Relaxed structures: amorphous Si63Al23Zr14 oxynitride with 32% N

A learned potential made each cell by melting and quenching, and DFT then relaxed it at 0 K.

A cell of the glass, with its volume free (Al9N19O41Si23Zr5), relaxed in r2SCAN+rVV10:
97
Lattice="10.5558 0 0 0 10.5558 0 0 0 10.5558" pbc="T T T"
N 5.548 6.02 0.056
O 1.851 7.628 0.32
O 7.854 8.031 0.254
Al 4.355 10.551 0.462
Al 1.387 5.96 0.586
O 10.472 9.35 0.594
O 7.722 1.738 0.706
O 4.403 8.465 0.663
O 6.102 10.291 0.669
O 10.255 5.615 0.829
Al 6.915 3.299 0.868
N 2.434 10.062 0.946
Zr 8.34 6.395 0.967
Si 2.275 1.182 1.334
O 8.345 4.193 1.432
Si 7.209 0.425 1.591
N 3.922 1.503 1.609
Si 5.439 5.612 1.792
N 5.509 3.9 1.871
Si 9.735 9.142 2.036
O 8.418 10.04 2.069
Zr 2.976 8.079 2.173
O 9.54 7.541 2.348
N 1.633 6.322 2.427
O 6.782 6.325 2.514
O 1.32 1.582 2.603
Si 4.317 2.863 2.566
N 4.167 6.356 2.559
N 2.862 3.795 2.817
O 6.59 1.037 2.964
Si 9.016 3.986 2.965
Si 2.888 5.452 3.184
N 0.1 3.945 3.313
Al 10.544 6.143 3.279
O 0.074 9.56 3.343
Si 1.479 2.973 3.48
O 7.83 3.14 3.619
O 8.851 5.523 3.605
O 2.745 8.895 3.96
Si 6.591 2.183 4.136
N 4.898 2.541 4.243
Al 7.324 6.15 4.299
O 2.698 5.709 4.777
O 0.478 6.948 4.881
Zr 1.063 9.115 4.939
N 2.114 2.562 5.096
O 6.205 5.11 5.14
N 7.282 1.908 5.649
Si 3.835 2.769 5.63
N 7.946 7.117 5.758
Si 1.667 6.282 5.86
N 7.53 9.711 5.916
O 10.149 2.114 6.028
O 4.782 7.026 6.177
Si 1.176 1.954 6.346
Si 8.643 2.605 6.45
Si 5.138 5.4 6.354
Si 8.607 8.548 6.434
O 1.394 0.274 6.493
N 3.957 4.188 6.561
O 2.146 7.721 6.55
Si 7.197 0.594 6.721
O 3.901 1.505 6.742
O 8.696 4.162 6.727
N 10.182 9.071 6.654
Zr 5.954 8.493 6.943
O 1.391 5.293 7.063
O 3.84 9.407 7.322
Zr 7.979 5.834 7.531
N 5.98 0.05 7.669
O 8.238 1.593 7.736
Si 0.507 9.996 7.722
Si 4.379 0.406 7.845
O 1.561 2.651 7.884
N 6.023 5.497 7.885
Si 2.803 8.292 7.947
O 7.961 8.129 7.993
Al 2.572 4.376 8.098
O 0.128 0.674 8.683
N 1.531 9.096 8.768
O 3.595 7.245 8.91
O 5.81 8.386 9.078
Si 0.7 2.091 9.283
O 3.903 4.302 9.256
Si 5.444 4.739 9.337
O 3.944 0.51 9.368
O 8.782 5.69 9.386
Al 7.417 9.077 9.529
Al 8.55 1.561 9.553
N 9.834 2.882 9.614
O 8.374 10.438 9.596
O 1.364 4.92 9.662
O 6.528 3.599 9.758
Al 10.121 4.623 9.875
Si 4.846 7.482 10.012
O 1.676 1.91 10.532
Si 1.396 9.153 10.497

A cell of the glass, with its volume free (Al8N20O42Si24Zr6), relaxed in r2SCAN+rVV10:
100
Lattice="10.6655 0 0 0 10.6655 0 0 0 10.6655" pbc="T T T"
Al 9.504 7.113 0.041
O 10.623 0.239 0.223
O 2.55 8.865 0.242
N 2.308 5.62 0.709
Si 1.315 4.237 0.859
O 7.019 5.701 0.991
Al 4.028 8.811 1.149
O 2.26 2.925 1.294
O 6.419 2.899 1.349
Al 4.388 2.734 1.405
O 4.567 4.468 1.731
O 4.247 7.166 1.66
O 9.338 7.373 1.741
Si 10.316 0.622 1.773
Si 3.554 5.75 1.935
O 9.731 2.08 2.098
O 0.398 4.583 2.186
Al 6.46 4.598 2.22
O 9.222 10.221 2.318
N 1.212 0.512 2.526
O 0.886 8.444 2.462
O 6.093 10.284 2.597
Si 2.16 1.946 2.658
O 3.391 9.541 2.719
N 3.816 1.693 2.848
Si 10.226 7.669 3.021
Si 1.774 9.66 3.048
O 7.887 4.046 3.428
Al 8.888 2.601 3.498
N 2.747 5.556 3.479
O 5.733 5.585 3.54
Zr 7.74 9.801 3.542
Si 1.095 5.073 3.586
O 1.398 2.903 3.731
Zr 4.682 0.135 3.848
O 0.091 6.372 3.872
O 7.847 1.304 4.143
O 6.485 8.183 4.22
O 9.397 8.426 4.247
Si 6.455 6.581 4.505
O 8.048 6.223 4.574
O 1.609 9.509 4.662
Si 8.371 4.596 5.057
N 9.493 3.198 5.213
Si 3.042 5.393 5.177
O 5.429 1.884 5.314
O 6.597 10.396 5.316
Al 1.049 2.78 5.437
N 1.343 4.73 5.401
O 4.164 9.58 5.459
Si 6.98 1.311 5.56
O 4.055 4.167 5.589
Al 9.243 7.394 5.767
N 2.682 1.787 6.034
Si 4.139 2.628 6.129
O 7.153 4.183 6.062
O 9.453 5.551 6.14
O 5.882 6.592 6.052
N 3.15 6.793 6.133
Zr 2.454 8.838 6.268
Zr 6.011 8.67 6.368
Si 0.369 5.613 6.506
N 0.257 1.777 6.788
Si 9.376 2.439 6.841
N 0.446 7.392 6.758
N 8.069 8.2 6.847
N 7.868 1.486 6.97
Si 1.716 1.196 7.366
O 4.701 2.697 7.673
Zr 6.214 4.97 7.7
Si 3.78 6.822 7.737
O 1.528 10.198 7.72
N 4.485 8.359 7.903
N 0.568 5.225 8.149
O 9.326 3.384 8.188
O 4.353 5.424 8.201
Si 7.702 0.491 8.44
Si 0.81 6.89 8.391
N 6.708 9.677 8.385
O 9.257 0.055 8.537
O 4.372 0.253 8.521
Si 7.72 8.116 8.5
O 2.368 1.829 8.741
O 2.448 7.075 8.719
Si 3.997 1.791 8.916
N 6.989 6.601 8.875
Si 5.084 9.544 9.035
Si 10.131 4.397 9.19
Zr 0.026 9.748 9.382
N 6.763 4.022 9.464
O 7.207 1.365 9.719
O 8.774 8.46 9.725
N 0.402 7.615 9.858
Si 7.437 5.44 10.13
N 9.149 5.45 10.064
N 4.675 2.267 10.339
Si 6.357 2.641 10.348
O 0.444 3.683 10.293
Al 2.087 7.259 10.578
O 5.163 9.325 10.61

A cell of the glass, with its volume free (Al9N19O41Si23Zr5), relaxed in r2SCAN+rVV10:
97
Lattice="10.7618 0 0 0 10.7618 0 0 0 10.7618" pbc="T T T"
O 3.233 6.535 0.369
O 0.029 6.846 0.352
Si 7.207 6.314 0.662
O 8.135 4.971 0.78
O 5.129 2.963 1.29
N 5.742 5.738 1.32
Si 5.247 1.333 1.394
N 9.13 0.146 1.546
O 3.736 0.711 1.526
Si 4.201 6.416 1.591
O 7.927 7.498 1.552
Al 10.635 9.848 1.85
Al 0.14 6.899 2.009
Si 5.293 4.298 2.193
O 3.722 4.926 2.401
N 6.396 0.979 2.594
Si 7.907 0.203 2.711
N 1.452 10.123 2.669
Si 2.861 0.278 2.862
N 4.089 7.381 2.946
N 10.193 8.342 2.922
Si 8.435 7.992 3.051
N 0.948 5.917 3.24
O 7.757 9.454 3.353
O 10.072 3.648 3.49
N 5.932 4.061 3.723
O 3.969 10.144 3.684
O 2.614 1.608 3.75
O 8.54 1.24 3.902
O 8.062 6.743 4.027
Zr 2.847 5.908 4.068
Si 4.08 8.598 4.096
Al 1.017 9.04 4.107
Si 0.29 4.74 4.241
Zr 6.431 2.225 4.411
Si 9.298 2.585 4.483
N 2.552 8.102 4.816
N 1.737 4.157 4.986
Al 1.842 2.342 5.064
Zr 7.206 5.215 5.145
O 5.32 8.511 5.17
O 10.661 2.05 5.286
N 8.022 3.299 5.29
O 10.271 5.227 5.639
O 0.76 9.82 5.641
O 5.265 1.87 5.993
O 9.416 8.41 6.222
N 3.168 6.048 6.306
Si 2.42 7.6 6.445
O 5.666 4.955 6.505
Si 5.906 9.175 6.55
O 7.248 10.076 6.457
Al 9.751 6.746 6.599
O 0.891 6.971 6.551
O 8.037 6.155 6.743
N 1.795 1.893 6.846
Si 10.397 9.556 6.763
Si 0.093 1.639 6.92
Zr 1.332 4.966 6.994
N 9.804 0.354 7.152
Si 4.312 5.238 7.267
N 4.836 10.237 7.315
Si 5.18 1.135 7.42
O 6.136 7.896 7.532
O 3.316 3.942 7.618
Al 8.095 0.157 7.721
O 2.942 8.299 7.789
O 10.418 2.892 7.909
O 6.714 1.408 8.192
Si 2.764 2.416 8.17
O 0.106 8.943 8.237
O 9.871 6.154 8.362
Al 8.073 5.87 8.466
N 4.059 1.504 8.612
O 4.511 6.164 8.656
O 1.697 5.864 8.922
O 1.756 0.048 9.017
O 7.828 4.249 8.964
Si 5.706 7.382 8.999
Zr 3.652 10.076 8.994
O 1.773 2.886 9.387
Si 0.16 2.798 9.522
Al 2.943 7.104 9.51
Si 0.936 9.5 9.49
N 8.172 10.742 9.575
Al 0.12 5.774 9.798
N 7.073 6.798 9.766
O 4.716 8.411 9.763
Si 7.06 1.228 9.851
O 2.128 8.612 10.088
O 10.421 1.421 10.169
N 10.227 4.083 10.297
Si 8.516 3.902 10.372
Si 9.43 0.234 10.654
O 5.743 0.778 10.679
O 7.822 2.422 10.666
O 10.627 9.764 10.735

A cell of the glass, with its volume free (Al8N20O42Si25Zr5), relaxed in r2SCAN+rVV10:
100
Lattice="10.7361 0 0 0 10.7361 0 0 0 10.7361" pbc="T T T"
O 10.558 0.325 0.191
N 4.022 0.774 0.227
O 4.295 8.703 0.532
Si 2.745 8.13 0.63
Al 7.395 4.047 0.745
O 9.094 8.819 0.725
Al 7.469 1.217 0.782
O 8.827 2.747 0.812
O 1.698 9.359 0.805
O 5.565 4.805 0.991
Si 4.774 10.192 0.985
N 0.527 3.5 1.131
Al 9.136 6.937 1.103
O 6.39 10.192 1.062
Si 9.855 10.168 1.299
O 6.473 2.561 1.412
O 8.722 5.073 1.499
O 0.076 6.801 1.607
Si 3.341 1.308 1.737
O 8.505 0.24 1.789
Si 9.752 3.774 1.803
Al 7.673 9.285 1.963
N 3.487 2.93 2.062
O 1.803 0.969 2.172
Al 5.151 3.569 2.204
N 2.64 7.532 2.301
O 7.853 7.496 2.312
Al 1.826 3.553 2.454
N 4.165 10.681 2.562
Si 1.192 6.651 2.751
Zr 1.74 9.695 2.772
N 10.426 9.814 2.857
O 1.654 5.165 3.058
O 9.769 3.523 3.388
O 5.537 7.137 3.7
N 5.591 4.257 3.837
O 7.652 9.541 3.78
Al 3.752 7.546 3.851
O 0.734 7.511 4.143
O 1.477 2.885 4.299
Si 4.194 10.486 4.262
Si 10.137 10.616 4.34
O 6.357 1.709 4.403
Zr 7.521 7.649 4.432
O 3.187 9.158 4.375
O 1.055 0.122 4.56
N 9.167 1.192 4.612
Si 5.335 5.703 4.62
O 3.416 1.1 4.824
Si 9.272 2.85 4.818
Si 1.863 1.429 4.971
Si 6.262 3.196 5.045
N 3.83 6.238 5.16
N 9.131 6.457 5.155
O 5.398 10.136 5.179
Zr 7.255 0.194 5.338
N 7.895 3.713 5.269
Si 0.027 6.868 5.547
O 6.654 5.974 5.646
Si 1.162 3.888 5.7
N 1.129 5.576 5.746
O 9.886 9.658 5.683
Si 8.171 5.25 5.951
N 10.324 3.444 6.1
Si 2.762 5.595 6.253
O 7.013 8.593 6.304
O 1.377 1.66 6.493
N 5.467 3.33 6.497
N 2.731 3.865 6.478
Si 4.016 2.791 6.885
N 0.147 7.737 7.118
O 7.628 0.735 7.188
Si 10.51 9.427 7.217
N 8.703 5.095 7.579
Si 9.942 3.921 7.715
O 2.727 6.377 7.687
O 1.17 10.24 7.695
Si 1.968 0.937 7.835
N 3.641 1.376 7.76
Si 6.373 8.318 7.8
O 4.735 8.081 7.996
O 9.384 9.886 8.301
O 0.467 4.76 8.444
O 7.113 7.028 8.427
Si 7.934 10.687 8.565
O 9.753 2.674 8.705
O 6.752 9.572 8.747
Si 3.724 7.068 8.803
Zr 0.593 6.654 8.873
Si 8.012 5.817 8.975
O 1.759 1.685 9.312
O 4.687 6 9.49
Al 3.731 1.86 9.562
O 4.492 3.415 9.627
N 7.086 4.677 9.796
O 7.877 0.88 9.865
O 9.295 6.465 9.919
N 2.405 7.367 9.885
Si 5.393 4.693 10.064
Zr 10.729 2.168 10.362

A cell of the glass, with its volume free (Al9N19O41Si23Zr5), relaxed in r2SCAN+rVV10:
97
Lattice="10.4309 0 0 0 10.4309 0 0 0 10.4309" pbc="T T T"
O 8.087 3.975 0.021
O 8.095 8.122 0.162
O 0.279 3.308 0.332
O 9.725 5.764 0.366
O 3.863 2.81 0.496
Si 4.774 6.698 0.549
Al 1.395 9.356 0.651
O 3.057 9.691 0.678
Si 5.061 1.655 0.784
Al 1.938 3.507 0.755
N 6.195 5.695 0.979
O 6.439 2.296 1.186
Si 2.032 6.655 1.197
Si 9.525 0.565 1.341
O 0.688 0.231 1.64
O 3.579 7.076 1.589
Al 7.853 3.118 1.735
N 1.931 5.093 1.708
O 1.092 7.91 1.737
Si 7.691 8.72 1.674
O 6.591 9.884 1.741
O 9.084 9.517 2.062
N 9.128 1.931 2.198
O 4.47 1.149 2.318
Si 6.946 5.871 2.482
N 2.122 2.749 2.759
N 7.269 7.531 2.842
O 4.617 3.78 2.933
N 7.848 4.545 2.995
Al 5.73 0.014 3.133
Si 3.725 2.411 3.17
Si 1.747 4.461 3.25
Zr 0.119 2.09 3.645
O 5.482 6.146 3.55
Zr 0.453 9.103 3.62
N 0.18 4.252 3.745
O 2.392 9.501 3.692
O 6.721 1.046 4.094
Si 4.562 4.877 4.15
N 5.115 9.02 4.125
Si 6.114 7.655 4.19
Si 9.034 4.32 4.284
O 9.792 7.583 4.324
O 10.062 0.301 4.426
N 2.883 5.101 4.454
O 4.024 2.033 4.707
Si 3.518 9.09 4.799
N 8.982 2.775 5.107
O 3.212 7.56 5.247
N 5.448 4.358 5.494
Zr 7.783 1.243 5.641
N 8.866 5.334 5.668
Si 9.832 6.734 5.706
N 6.699 7.119 5.716
Si 2.501 6.202 5.75
Si 4.712 2.862 5.943
O 8.217 9.561 5.885
O 0.911 6.276 5.957
O 0.804 9.05 5.966
O 3.313 10.115 6.037
Al 6.995 5.224 6.179
O 5.9 1.966 6.599
Si 9.782 9.385 6.625
Si 7.557 8.2 6.685
O 0.895 3.454 6.836
O 3.545 3.077 7.003
Al 9.571 3.925 7.078
N 9.24 7.718 7.092
O 3.052 5.956 7.222
O 7.64 3.963 7.31
Zr 2.005 10.057 7.533
N 10.114 0.235 7.601
Si 2.104 2.966 7.775
O 7.72 1.234 8.01
Al 6.7 2.663 8.041
O 6.869 8.762 7.995
O 2.07 1.423 8.277
O 9.947 5.159 8.497
O 9.563 2.8 8.646
O 3.437 9.225 8.615
Si 9.229 1.183 8.669
Al 2.67 5.764 8.86
O 7.162 6.145 8.966
N 5.76 3.621 9.247
N 2.479 3.903 9.194
Al 6.755 7.834 9.426
Zr 9.912 7.164 9.482
O 0.528 8.913 9.609
Si 4.164 3.953 9.683
Si 9.721 4.26 9.923
Si 6.737 4.896 9.945
N 4.181 5.624 9.854
O 1.656 6.682 9.968
Si 4.209 9.481 10.016
O 5.019 0.525 10.073
O 9.133 0.64 10.207
N 5.259 8.175 10.329

A cell of the glass, with its volume free (Al9N21O44Si25Zr6), relaxed in r2SCAN+rVV10:
105
Lattice="10.9283 0 0 0 10.9283 0 0 0 10.9283" pbc="T T T"
O 0.347 6.24 0.036
Al 0.434 9.664 0.035
N 4.807 10.099 0.098
Si 3.18 10.88 0.089
Al 4.526 5.363 0.391
O 6.364 5.42 0.35
N 7.842 2.42 0.629
Si 0.564 4.79 0.631
O 10.057 4.032 0.848
N 6.726 8.185 0.814
O 4.253 3.869 1.195
Zr 8.091 4.292 1.192
Si 3.722 2.396 1.324
Zr 8.728 0.963 1.37
O 0.811 8.855 1.54
N 3.91 6.648 1.583
O 7.135 10.68 1.567
Si 5.492 10.827 1.568
O 5.004 1.427 1.672
N 2.74 10.565 1.684
O 1.178 4.807 2.128
Zr 3.472 8.567 2.218
N 2.447 2.316 2.513
O 9.401 9.387 2.533
Zr 7.475 8.617 2.643
O 7.706 6.441 2.754
Si 2.13 0.663 2.906
Si 0.095 9.439 2.866
N 5.18 9.831 2.924
N 0.438 0.219 3.182
Si 1.825 3.771 3.175
N 7.323 3.819 3.246
Si 3.811 6.008 3.209
O 8.534 1.463 3.49
O 5.314 5.689 3.702
O 2.986 4.714 3.807
Si 6.905 5.398 3.767
N 3.11 7.443 3.909
O 3.212 0.323 4.136
O 5.971 1.263 4.12
Si 4.853 0.044 4.214
Si 7.226 2.375 4.201
O 0.621 3.313 4.202
N 0.558 8.494 4.244
Al 9.939 0.727 4.285
O 6.827 8.363 4.487
Si 1.944 7.808 5.04
O 9.47 10.131 5.07
N 7.269 5.754 5.438
Si 10.234 8.706 5.373
Si 7.507 7.426 5.567
N 9.199 7.45 5.62
O 4.99 10.2 5.635
Si 0.354 2.785 5.716
N 10.116 1.545 5.913
N 7.327 2.727 5.915
O 1.256 6.678 6.067
O 2.651 8.842 6.13
O 4.251 1.821 6.283
O 1.734 2.258 6.251
O 10.432 3.933 6.512
Al 6.854 4.476 6.65
Si 3.843 9.87 6.702
O 10.92 9.22 6.771
Al 9.977 10.844 6.845
Zr 9.61 5.851 6.946
Al 5.744 2.246 7.003
Al 8.929 2.776 7.035
O 6.898 8.023 7.022
Si 2.924 1.661 7.155
O 4.813 6.442 7.315
O 8.416 10.237 7.44
N 2.806 -0.001 7.509
O 2.72 5.038 7.521
N 5.429 3.943 7.577
Si 1.691 6.253 7.647
O 8.33 4.47 7.673
Si 5.513 7.708 7.925
O 4.62 9.041 7.884
O 6.268 0.982 8.055
Si 4.288 5.034 8.084
Zr 1.483 9.393 8.2
O 0.061 0.091 8.331
O 0.215 5.92 8.309
O 9.052 7.289 8.375
O 2.208 7.552 8.426
Al 8.013 8.711 8.376
O 2.834 2.62 8.479
Si 7.648 0.387 8.552
N 8.888 1.609 8.615
Si 10.32 1.121 9.397
N 6.274 7.687 9.436
O 0.489 2.247 9.614
O 4.172 5.37 9.645
O 10.821 8.621 9.706
N 7.454 10.027 9.654
Al 10.193 6.926 9.797
Si 2.043 2.654 9.884
O 2.006 10.094 10.15
Si 6.204 9.19 10.442
O 1.75 4.041 10.666
O 8.615 6.358 10.704
N 3.05 1.646 10.835
Si 7.055 6.821 10.783
O 10.255 0.248 10.856
